Relaxed crystal structures

NH4NO3 (P-421m), relaxed in r2SCAN+rVV10:
{"group": "P-42_1m", "cell": {"a": 5.567, "c": 4.715}, "sites": [["N", "2a", 0, 0, 0], ["N", "2c", 0, 0.5, 0.4559], ["H", "8f", 0.0258, 0.1484, 0.8736], ["O", "2c", 0, 0.5, 0.1929], ["O", "4e", 0.3614, 0.8614, 0.4114]]}

Ga3O3N (Imm2), relaxed in r2SCAN+rVV10:
{"group": "Imm2", "cell": {"a": 5.851, "b": 5.911, "c": 8.285}, "sites": [["Ga", "2a", 0, 0, 0.125], ["Ga", "2b", 0, 0.5, 0.8537], ["Ga", "4d", 0, 0.2514, 0.4781], ["Ga", "4c", 0.2647, 0, 0.7326], ["N", "4d", 0, 0.2668, 0.2465], ["O", "4c", 0.2617, 0, 0.9846], ["O", "4d", 0, 0.2317, 0.7233], ["O", "4c", 0.2382, 0, 0.4895]]}
